Relaxed structures from a DFT study of Cd on Si's site in SiGe (F-43m)

They can include metastable forms and reference structures, such as a clean host or a free molecule. Learned potentials proposed many of the starting structures, and made any amorphous part.

A periodic cell (CdGe108Si107, charge -2), relaxed in HSE06:
216
Lattice="-0.0001 0 -16.6403 16.6402 0 0.0001 0 -16.6402 0" pbc="T T T"
Ge 16.575 -16.575 -16.575
Ge 2.839 -2.839 -16.575
Si 6.923 -15.263 -15.263
Si 12.483 -15.252 -15.252
Si 4.15 -12.491 -15.263
Si 9.705 -12.481 -15.253
Si 15.251 -12.483 -15.252
Si 1.387 -9.707 -15.255
Si 6.932 -9.708 -15.253
Si 12.481 -9.705 -15.253
Si 4.162 -6.93 -15.252
Si 9.708 -6.932 -15.253
Si 15.263 -6.923 -15.263
Si 6.93 -4.162 -15.252
Si 12.491 -4.15 -15.263
Si 9.707 -1.387 -15.255
Si 1.349 -15.235 -15.235
Si 1.424 -4.179 -15.235
Si 4.179 -1.424 -15.235
Si 15.235 -1.349 -15.235
Ge 5.542 -13.872 -13.872
Ge 11.093 -13.868 -13.868
Ge 2.774 -11.095 -13.868
Ge 8.318 -11.095 -13.867
Ge 13.868 -11.093 -13.868
Ge -0.001 -8.318 -13.868
Ge 5.546 -8.32 -13.868
Ge 11.095 -8.318 -13.867
Ge 8.32 -5.546 -13.868
Ge 13.872 -5.542 -13.872
Ge 0.006 -2.768 -13.89
Ge 11.095 -2.774 -13.868
Ge 2.767 -0.006 -13.89
Ge 8.318 0.001 -13.868
Ge 0.01 -13.841 -13.841
Ge 2.763 -5.573 -13.841
Ge 5.573 -2.763 -13.841
Ge 13.841 -0.01 -13.841
Si 4.15 -15.263 -12.491
Si 9.705 -15.253 -12.481
Si 15.251 -15.252 -12.483
Si 1.384 -12.46 -12.461
Si 6.93 -12.484 -12.484
Si 12.481 -12.481 -12.481
Si 4.161 -9.708 -12.481
Si 9.707 -9.707 -12.481
Si 15.253 -9.706 -12.481
Si 1.389 -6.953 -12.461
Si 6.932 -6.932 -12.481
Si 12.484 -6.93 -12.484
Si 4.162 -4.162 -12.483
Si 9.708 -4.161 -12.481
Si 15.263 -4.15 -12.491
Si 1.387 -1.387 -12.49
Si 6.953 -1.389 -12.46
Si 12.46 -1.384 -12.46
Ge 2.774 -13.868 -11.095
Ge 8.318 -13.867 -11.095
Ge 13.868 -13.868 -11.094
Ge -0.002 -11.083 -11.084
Ge 5.547 -11.095 -11.095
Ge 11.094 -11.094 -11.094
Ge 2.775 -8.33 -11.084
Ge 8.319 -8.319 -11.094
Ge 13.867 -8.318 -11.095
Ge -0.001 -5.546 -11.095
Ge 5.546 -5.546 -11.094
Ge 11.095 -5.547 -11.095
Ge 2.773 -2.773 -11.098
Ge 8.33 -2.775 -11.083
Ge 13.868 -2.774 -11.095
Ge 0.001 -0.001 -11.098
Ge 5.546 0.001 -11.095
Ge 11.083 0.002 -11.083
Si 1.387 -15.255 -9.707
Si 6.932 -15.253 -9.708
Si 12.481 -15.253 -9.706
Si 4.161 -12.481 -9.708
Si 9.707 -12.481 -9.707
Si 15.253 -12.481 -9.705
Si 1.387 -9.707 -9.707
Si 6.932 -9.707 -9.707
Si 12.481 -9.707 -9.707
Si 4.161 -6.932 -9.706
Si 9.707 -6.932 -9.707
Si 15.253 -6.932 -9.708
Si 1.387 -4.159 -9.707
Si 6.932 -4.161 -9.706
Si 12.481 -4.161 -9.708
Si 4.159 -1.387 -9.707
Si 9.707 -1.387 -9.707
Si 15.255 -1.387 -9.707
Ge -0.001 -13.868 -8.318
Ge 5.546 -13.868 -8.32
Ge 11.095 -13.867 -8.318
Ge 2.775 -11.083 -8.33
Ge 8.319 -11.094 -8.32
Ge 13.867 -11.095 -8.318
Ge -0.002 -8.33 -8.33
Ge 5.547 -8.318 -8.318
Ge 11.094 -8.319 -8.32
Ge 2.774 -5.546 -8.318
Ge 8.318 -5.547 -8.318
Ge 13.868 -5.546 -8.32
Ge 0.001 -2.773 -8.316
Ge 5.546 -2.774 -8.318
Ge 11.083 -2.775 -8.33
Ge 2.773 -0.001 -8.316
Ge 8.33 0.001 -8.33
Ge 13.868 0.001 -8.318
Si 1.389 -12.46 -6.953
Si 1.384 -6.953 -6.953
Si 6.953 -1.384 -6.953
Si 12.46 -1.389 -6.953
Si 4.162 -15.252 -6.931
Si 9.708 -15.253 -6.932
Si 15.263 -15.263 -6.923
Si 6.932 -12.481 -6.933
Si 12.484 -12.484 -6.93
Si 4.161 -9.705 -6.932
Si 9.707 -9.707 -6.932
Si 15.253 -9.708 -6.932
Si 6.93 -6.93 -6.93
Si 12.481 -6.932 -6.932
Si 4.15 -4.15 -6.923
Si 9.705 -4.161 -6.932
Si 15.251 -4.162 -6.931
Si 1.387 -1.387 -6.924
Ge 2.763 -13.841 -5.573
Ge 0.01 -5.573 -5.573
Ge 13.841 -2.763 -5.573
Ge 5.573 -0.01 -5.573
Ge 8.32 -13.868 -5.546
Ge 13.872 -13.872 -5.542
Ge -0.001 -11.095 -5.546
Ge 5.546 -11.093 -5.546
Ge 11.095 -11.095 -5.547
Ge 2.774 -8.318 -5.546
Ge 8.318 -8.318 -5.547
Ge 13.868 -8.32 -5.546
Ge 5.542 -5.542 -5.542
Ge 11.093 -5.546 -5.546
Ge 2.767 -2.767 -5.524
Ge 8.318 -2.774 -5.546
Ge 0.006 -0.006 -5.524
Ge 11.095 0.001 -5.546
Si 6.93 -15.252 -4.162
Si 12.491 -15.263 -4.15
Si 1.425 -15.235 -4.179
Si 4.162 -12.483 -4.162
Si 9.708 -12.481 -4.161
Si 15.263 -12.491 -4.15
Si 1.387 -9.707 -4.159
Si 6.932 -9.706 -4.161
Si 12.481 -9.708 -4.161
Si 4.15 -6.923 -4.15
Si 9.706 -6.932 -4.161
Si 15.252 -6.93 -4.162
Si 1.349 -4.179 -4.179
Si 6.923 -4.15 -4.15
Si 12.483 -4.162 -4.162
Si 9.707 -1.387 -4.159
Si 15.235 -1.425 -4.179
Si 4.179 -1.349 -4.179
Ge 2.839 -16.575 -2.839
Ge 0.006 -13.89 -2.768
Ge 11.095 -13.868 -2.774
Ge 5.573 -13.841 -2.763
Ge 2.773 -11.098 -2.773
Ge 8.33 -11.083 -2.775
Ge 13.868 -11.095 -2.774
Ge 0.001 -8.316 -2.773
Ge 5.546 -8.318 -2.774
Ge 11.083 -8.33 -2.775
Ge 13.841 -5.573 -2.763
Ge 2.768 -5.523 -2.768
Ge 8.318 -5.546 -2.774
Ge 5.524 -2.768 -2.768
Ge 11.098 -2.773 -2.773
Ge 16.575 -2.839 -2.839
Ge 8.316 -0.001 -2.773
Ge 13.89 -0.006 -2.767
Si 9.707 -15.255 -1.387
Si 4.179 -15.235 -1.424
Si 1.387 -12.49 -1.387
Si 6.953 -12.46 -1.389
Si 12.46 -12.46 -1.384
Si 4.159 -9.707 -1.387
Si 9.707 -9.707 -1.387
Si 15.255 -9.707 -1.387
Si 6.953 -6.953 -1.384
Si 12.46 -6.953 -1.389
Si 1.387 -6.924 -1.387
Si 9.707 -4.159 -1.387
Si 15.235 -4.179 -1.424
Cd 1.386 -1.386 -1.387
Si 6.924 -1.387 -1.387
Si 12.49 -1.387 -1.387
Si 15.235 -15.235 -1.349
Si 4.179 -4.179 -1.349
Ge 2.768 -13.89 -0.006
Ge 8.318 -13.868 0.001
Ge 13.841 -13.841 -0.011
Ge 0.001 -11.098 -0.001
Ge 5.546 -11.095 0.001
Ge 11.083 -11.083 0.002
Ge 2.773 -8.316 -0.001
Ge 8.33 -8.33 0.002
Ge 13.868 -8.318 0.001
Ge 5.573 -5.573 -0.011
Ge 0.006 -5.523 -0.006
Ge 11.095 -5.546 0.001
Ge 8.316 -2.773 -0.001
Ge 13.89 -2.768 -0.006
Ge 5.524 -0.006 -0.006
Ge 11.098 -0.001 -0.001

A periodic cell (CdGe108Si107, charge -1, net moment 1 μB), relaxed in HSE06:
216
Lattice="-0.0001 0 -16.6403 16.6402 0 0.0001 0 -16.6402 0" pbc="T T T"
Ge 11.091 -16.637 -16.638
Ge 16.52 -16.587 -16.587
Ge 11.079 -11.084 -16.637
Ge 2.776 -8.322 -16.638
Ge 8.329 -8.335 -16.638
Ge 13.866 -8.323 -16.637
Ge 0.015 -5.546 -16.625
Ge 11.09 -5.547 -16.637
Ge 2.826 -2.892 -16.588
Ge 13.867 -2.758 -16.625
Si 1.344 -15.255 -15.255
Si 6.915 -15.267 -15.268
Si 4.146 -12.498 -15.268
Si 9.699 -12.483 -15.254
Si 15.248 -12.48 -15.251
Si 1.385 -9.71 -15.254
Si 6.93 -9.714 -15.254
Si 12.477 -9.708 -15.251
Si 9.706 -6.937 -15.251
Si 15.256 -6.934 -15.253
Si 6.934 -4.165 -15.251
Si 12.479 -4.158 -15.253
Si 4.159 -1.43 -15.255
Si 9.703 -1.388 -15.254
Si 12.477 -15.249 -15.25
Si 4.164 -6.936 -15.25
Si 1.418 -4.196 -15.214
Si 15.217 -1.355 -15.214
Ge 0.002 -13.854 -13.854
Ge 5.538 -13.875 -13.875
Ge 11.087 -13.867 -13.867
Ge 2.772 -11.102 -13.872
Ge 8.316 -11.097 -13.867
Ge 13.865 -11.092 -13.865
Ge 0 -8.324 -13.864
Ge 5.546 -8.326 -13.867
Ge 11.094 -8.319 -13.864
Ge 8.321 -5.549 -13.865
Ge 13.869 -5.545 -13.867
Ge 0.003 -2.771 -13.883
Ge 5.56 -2.771 -13.854
Ge 11.09 -2.773 -13.864
Ge 2.759 -0.014 -13.897
Ge 8.312 -0.001 -13.872
Ge 2.769 -5.584 -13.83
Ge 13.829 -0.004 -13.83
Si 4.146 -15.267 -12.499
Si 9.699 -15.254 -12.484
Si 15.248 -15.251 -12.48
Si 1.381 -12.47 -12.47
Si 6.927 -12.486 -12.487
Si 12.477 -12.481 -12.481
Si 4.159 -9.714 -12.484
Si 9.705 -9.708 -12.481
Si 15.251 -9.706 -12.478
Si 1.387 -6.958 -12.456
Si 6.932 -6.936 -12.481
Si 12.482 -6.931 -12.479
Si 4.162 -4.165 -12.48
Si 9.707 -4.163 -12.478
Si 15.26 -4.154 -12.486
Si 1.384 -1.389 -12.487
Si 6.943 -1.392 -12.47
Si 12.455 -1.386 -12.456
Ge 11.079 -16.637 -11.084
Ge 2.772 -13.871 -11.102
Ge 8.316 -13.867 -11.098
Ge 13.865 -13.864 -11.093
Ge 5.547 -11.097 -11.098
Ge 11.093 -11.093 -11.093
Ge 16.638 -11.087 -11.087
Ge 2.776 -8.335 -11.084
Ge 8.32 -8.321 -11.093
Ge 13.867 -8.317 -11.091
Ge -0.001 -5.547 -11.094
Ge 5.549 -5.549 -11.093
Ge 11.096 -5.546 -11.091
Ge 2.773 -2.774 -11.098
Ge 8.327 -2.775 -11.087
Ge 13.866 -2.774 -11.094
Ge -0.001 0 -11.098
Ge 5.542 -0.001 -11.102
Si 1.385 -15.254 -9.71
Si 6.93 -15.254 -9.714
Si 12.477 -15.251 -9.708
Si 4.159 -12.483 -9.714
Si 9.705 -12.481 -9.709
Si 15.251 -12.478 -9.706
Si 1.387 -9.706 -9.706
Si 6.933 -9.708 -9.709
Si 12.48 -9.706 -9.706
Si 4.163 -6.937 -9.708
Si 9.708 -6.933 -9.706
Si 15.254 -6.93 -9.704
Si 1.388 -4.16 -9.709
Si 6.936 -4.163 -9.706
Si 12.483 -4.159 -9.704
Si 4.159 -1.388 -9.71
Si 9.708 -1.386 -9.706
Si 15.253 -1.385 -9.709
Ge 2.776 -16.637 -8.322
Ge 8.329 -16.637 -8.335
Ge 13.866 -16.636 -8.323
Ge 0 -13.863 -8.324
Ge 5.547 -13.867 -8.326
Ge 11.094 -13.864 -8.32
Ge 2.776 -11.084 -8.335
Ge 8.32 -11.093 -8.321
Ge 13.867 -11.091 -8.317
Ge -0.001 -8.323 -8.323
Ge 5.55 -8.319 -8.32
Ge 11.095 -8.318 -8.318
Ge 2.777 -5.547 -8.323
Ge 8.323 -5.546 -8.317
Ge 13.87 -5.543 -8.315
Ge 0.003 -2.77 -8.322
Ge 5.55 -2.773 -8.324
Ge 11.09 -2.774 -8.323
Si 1.387 -12.456 -6.959
Si 6.957 -1.386 -6.959
Si 9.706 -15.251 -6.937
Si 15.256 -15.253 -6.934
Si 4.164 -15.249 -6.936
Si 6.932 -12.481 -6.937
Si 12.482 -12.479 -6.932
Si 4.163 -9.708 -6.937
Si 9.708 -9.706 -6.933
Si 15.254 -9.704 -6.93
Si 1.393 -6.944 -6.944
Si 6.934 -6.931 -6.932
Si 12.483 -6.93 -6.93
Si 4.16 -4.158 -6.934
Si 9.709 -4.159 -6.93
Si 15.26 -4.154 -6.928
Si 1.389 -1.384 -6.934
Si 12.469 -1.38 -6.944
Ge 2.769 -13.83 -5.584
Ge 0.009 -5.559 -5.56
Ge 13.854 -2.764 -5.56
Ge 5.583 -0.004 -5.584
Ge 0.015 -16.625 -5.547
Ge 11.09 -16.636 -5.547
Ge 8.321 -13.864 -5.549
Ge 13.869 -13.866 -5.545
Ge -0.001 -11.094 -5.548
Ge 5.549 -11.092 -5.549
Ge 11.096 -11.091 -5.547
Ge 2.777 -8.323 -5.547
Ge 8.323 -8.317 -5.547
Ge 13.87 -8.315 -5.544
Ge 5.547 -5.545 -5.545
Ge 11.099 -5.543 -5.544
Ge 2.788 -2.758 -5.546
Ge 8.319 -2.774 -5.547
Si 6.934 -15.251 -4.166
Si 12.479 -15.253 -4.158
Si 1.418 -15.213 -4.197
Si 4.163 -12.48 -4.166
Si 9.707 -12.478 -4.163
Si 15.26 -12.486 -4.154
Si 1.388 -9.709 -4.16
Si 6.936 -9.706 -4.163
Si 12.483 -9.704 -4.159
Si 4.16 -6.934 -4.158
Si 9.71 -6.93 -4.159
Si 15.26 -6.928 -4.154
Si 1.409 -4.175 -4.175
Si 6.927 -4.154 -4.154
Si 12.485 -4.154 -4.154
Si 4.2 -1.355 -4.197
Si 9.705 -1.385 -4.16
Si 15.238 -1.364 -4.175
Ge 2.826 -16.587 -2.893
Ge 16.524 -2.889 -2.889
Ge 13.867 -16.625 -2.758
Ge 0.002 -13.882 -2.771
Ge 5.559 -13.854 -2.771
Ge 11.09 -13.863 -2.773
Ge 2.773 -11.098 -2.774
Ge 8.327 -11.087 -2.775
Ge 13.866 -11.094 -2.774
Ge 0.003 -8.322 -2.77
Ge 5.55 -8.324 -2.773
Ge 11.09 -8.323 -2.774
Ge 13.854 -5.559 -2.764
Ge 2.788 -5.546 -2.758
Ge 8.319 -5.547 -2.774
Ge 5.531 -2.771 -2.771
Ge 11.092 -2.77 -2.77
Ge 8.315 0 -2.774
Si 4.159 -15.255 -1.43
Si 9.704 -15.254 -1.388
Si 15.217 -15.213 -1.355
Si 1.384 -12.487 -1.389
Si 6.943 -12.47 -1.392
Si 12.455 -12.456 -1.386
Si 4.159 -9.71 -1.388
Si 9.708 -9.706 -1.387
Si 15.253 -9.709 -1.385
Si 6.957 -6.958 -1.386
Si 1.389 -6.934 -1.384
Si 12.469 -6.944 -1.38
Si 4.2 -4.196 -1.355
Si 9.705 -4.16 -1.385
Si 15.238 -4.175 -1.364
Cd 1.413 -1.359 -1.36
Si 6.927 -1.389 -1.389
Si 12.48 -1.384 -1.384
Ge 2.759 -13.897 -0.014
Ge 8.312 -13.871 -0.001
Ge 13.829 -13.83 -0.004
Ge -0.001 -11.098 0
Ge 5.542 -11.102 -0.001
Ge 5.583 -5.584 -0.004
Ge 8.315 -2.774 0
Ge 5.517 -0.014 -0.014

A periodic cell (CdGe108Si107, net moment 2 μB), relaxed in HSE06:
216
Lattice="-0.0001 0 -16.6403 16.6402 0 0.0001 0 -16.6402 0" pbc="T T T"
Ge 16.513 -16.513 -16.571
Ge 8.317 -13.87 -16.638
Ge 11.086 -11.086 -16.637
Ge 2.777 -8.319 -16.636
Ge 8.333 -8.333 -16.635
Ge 13.87 -8.318 -16.638
Ge 5.584 -5.584 -16.634
Ge 0.019 -5.537 -16.634
Ge 2.861 -2.862 -16.552
Ge 8.319 -2.777 -16.636
Ge 5.536 -0.02 -16.634
Si 6.927 -15.261 -15.257
Si 12.479 -15.254 -15.257
Si 4.16 -12.482 -15.254
Si 9.706 -12.483 -15.254
Si 15.254 -12.479 -15.257
Si 1.388 -9.706 -15.252
Si 6.937 -9.712 -15.25
Si 12.483 -9.706 -15.254
Si 9.712 -6.938 -15.25
Si 15.261 -6.927 -15.257
Si 12.482 -4.16 -15.254
Si 9.706 -1.388 -15.252
Si 1.39 -15.244 -15.242
Si 4.169 -6.941 -15.245
Si 1.429 -4.196 -15.217
Si 6.941 -4.169 -15.245
Si 4.196 -1.429 -15.218
Si 15.244 -1.391 -15.242
Ge 0 -13.854 -13.855
Ge 5.545 -13.872 -13.869
Ge 11.093 -13.868 -13.867
Ge 2.775 -11.093 -13.866
Ge 8.322 -11.099 -13.864
Ge 13.868 -11.093 -13.867
Ge 0.002 -8.319 -13.866
Ge 5.552 -8.328 -13.861
Ge 11.098 -8.322 -13.864
Ge 8.328 -5.552 -13.861
Ge 13.872 -5.545 -13.869
Ge 0.019 -2.78 -13.877
Ge 11.093 -2.775 -13.866
Ge 2.78 -0.02 -13.877
Ge 8.318 -0.003 -13.866
Ge 13.854 0 -13.855
Ge 2.779 -5.584 -13.83
Ge 5.584 -2.779 -13.83
Si 4.156 -15.261 -12.487
Si 9.705 -15.254 -12.482
Si 15.256 -15.256 -12.481
Si 1.39 -12.471 -12.471
Si 6.933 -12.485 -12.481
Si 12.48 -12.481 -12.483
Si 4.163 -9.712 -12.476
Si 9.708 -9.709 -12.48
Si 15.254 -9.705 -12.482
Si 1.391 -6.957 -12.457
Si 6.937 -6.937 -12.477
Si 12.485 -6.933 -12.481
Si 4.169 -4.169 -12.473
Si 9.712 -4.164 -12.476
Si 15.261 -4.156 -12.486
Si 1.389 -1.39 -12.48
Si 6.957 -1.391 -12.457
Si 12.471 -1.391 -12.471
Ge 2.775 -13.87 -11.096
Ge 8.32 -13.869 -11.094
Ge 13.865 -13.866 -11.097
Ge -0.002 -11.088 -11.092
Ge 5.549 -11.099 -11.092
Ge 11.094 -11.094 -11.094
Ge 2.778 -8.334 -11.08
Ge 8.323 -8.323 -11.091
Ge 13.869 -8.32 -11.094
Ge 5.552 -5.552 -11.086
Ge 0.002 -5.548 -11.095
Ge 11.098 -5.549 -11.092
Ge 2.777 -2.777 -11.094
Ge 8.333 -2.779 -11.08
Ge 13.87 -2.775 -11.096
Ge 0.002 -0.002 -11.095
Ge 5.548 -0.003 -11.095
Ge 11.088 0.002 -11.092
Si 1.386 -15.253 -9.709
Si 6.931 -15.254 -9.708
Si 12.477 -15.251 -9.712
Si 4.16 -12.483 -9.707
Si 9.706 -12.481 -9.708
Si 15.251 -12.478 -9.712
Si 1.387 -9.709 -9.705
Si 6.934 -9.709 -9.705
Si 12.48 -9.706 -9.708
Si 4.163 -6.938 -9.702
Si 9.708 -6.934 -9.705
Si 15.254 -6.931 -9.708
Si 1.388 -4.161 -9.708
Si 6.937 -4.164 -9.702
Si 12.483 -4.16 -9.707
Si 4.161 -1.388 -9.708
Si 9.709 -1.387 -9.705
Si 15.253 -1.386 -9.709
Ge 13.863 -16.638 -8.328
Ge 5.547 -13.868 -8.321
Ge 11.092 -13.866 -8.321
Ge 16.638 -13.863 -8.328
Ge 2.777 -11.086 -8.328
Ge 8.32 -11.094 -8.319
Ge 13.865 -11.092 -8.321
Ge -0.002 -8.322 -8.326
Ge 5.549 -8.322 -8.315
Ge 11.094 -8.32 -8.319
Ge 2.775 -5.547 -8.321
Ge 8.322 -5.549 -8.315
Ge 13.868 -5.547 -8.321
Ge 0 -2.774 -8.324
Ge 5.547 -2.775 -8.32
Ge 11.086 -2.777 -8.328
Ge 2.773 0 -8.324
Ge 8.322 0.002 -8.325
Si 1.38 -12.459 -6.955
Si 12.459 -1.38 -6.955
Si 4.157 -15.254 -6.934
Si 9.702 -15.251 -6.936
Si 15.248 -15.248 -6.943
Si 6.93 -12.481 -6.933
Si 12.478 -12.478 -6.935
Si 4.16 -9.706 -6.931
Si 9.706 -9.706 -6.933
Si 15.251 -9.702 -6.936
Si 1.39 -6.942 -6.942
Si 6.933 -6.933 -6.929
Si 12.48 -6.93 -6.933
Si 4.16 -4.16 -6.932
Si 9.706 -4.16 -6.931
Si 15.254 -4.157 -6.934
Si 1.385 -1.385 -6.938
Si 6.942 -1.39 -6.942
Ge 11.086 -16.638 -5.551
Ge 16.635 -16.635 -5.561
Ge 2.772 -13.833 -5.581
Ge 16.638 -11.086 -5.551
Ge 0 -5.559 -5.56
Ge 13.833 -2.772 -5.581
Ge 5.559 0 -5.56
Ge 8.316 -13.866 -5.548
Ge 13.864 -13.864 -5.549
Ge 5.547 -11.093 -5.546
Ge 11.092 -11.092 -5.548
Ge 2.775 -8.318 -5.544
Ge 8.32 -8.32 -5.545
Ge 13.865 -8.317 -5.548
Ge 5.545 -5.545 -5.542
Ge 11.093 -5.547 -5.546
Ge 2.77 -2.77 -5.549
Ge 8.317 -2.775 -5.544
Si 6.932 -15.256 -4.158
Si 1.374 -15.207 -4.206
Si 12.471 -15.248 -4.165
Si 4.157 -12.479 -4.16
Si 9.702 -12.478 -4.163
Si 15.248 -12.471 -4.165
Si 1.386 -9.704 -4.161
Si 6.931 -9.705 -4.159
Si 12.477 -9.702 -4.163
Si 4.156 -6.927 -4.153
Si 9.705 -6.931 -4.159
Si 15.256 -6.932 -4.158
Si 1.39 -4.172 -4.169
Si 6.927 -4.156 -4.153
Si 12.479 -4.157 -4.159
Si 4.171 -1.39 -4.169
Si 9.704 -1.386 -4.161
Si 15.207 -1.374 -4.206
Ge 2.843 -16.513 -2.9
Ge 16.513 -2.843 -2.9
Ge 13.852 -16.635 -2.779
Ge 5.559 -13.854 -2.773
Ge 11.086 -13.863 -2.776
Ge 16.635 -13.852 -2.779
Ge 2.773 -11.09 -2.773
Ge 8.322 -11.088 -2.775
Ge 13.863 -11.086 -2.776
Ge 0.002 -8.319 -2.771
Ge 5.548 -8.319 -2.771
Ge 11.088 -8.322 -2.775
Ge 13.854 -5.559 -2.773
Ge 2.78 -5.537 -2.754
Ge 8.318 -5.548 -2.771
Ge 5.536 -2.78 -2.754
Ge 11.09 -2.774 -2.773
Ge 8.318 -0.002 -2.771
Si 9.704 -15.253 -1.387
Si 4.172 -15.244 -1.383
Si 15.207 -15.207 -1.399
Si 1.385 -12.475 -1.388
Si 6.942 -12.471 -1.383
Si 12.459 -12.459 -1.394
Si 4.161 -9.706 -1.385
Si 9.709 -9.709 -1.386
Si 15.253 -9.704 -1.387
Si 6.957 -6.957 -1.383
Si 1.389 -6.933 -1.384
Si 12.471 -6.942 -1.383
Si 9.706 -4.161 -1.385
Si 15.244 -4.172 -1.383
Cd 1.413 -1.413 -1.361
Si 6.933 -1.39 -1.384
Si 12.475 -1.385 -1.388
Si 4.196 -4.196 -1.344
Ge 2.77 -13.865 -0.004
Ge 13.833 -13.833 -0.002
Ge 0 -11.09 0
Ge 5.547 -11.093 0.002
Ge 11.093 -5.547 0.002
Ge 13.865 -2.77 -0.004
Ge 11.09 0 0
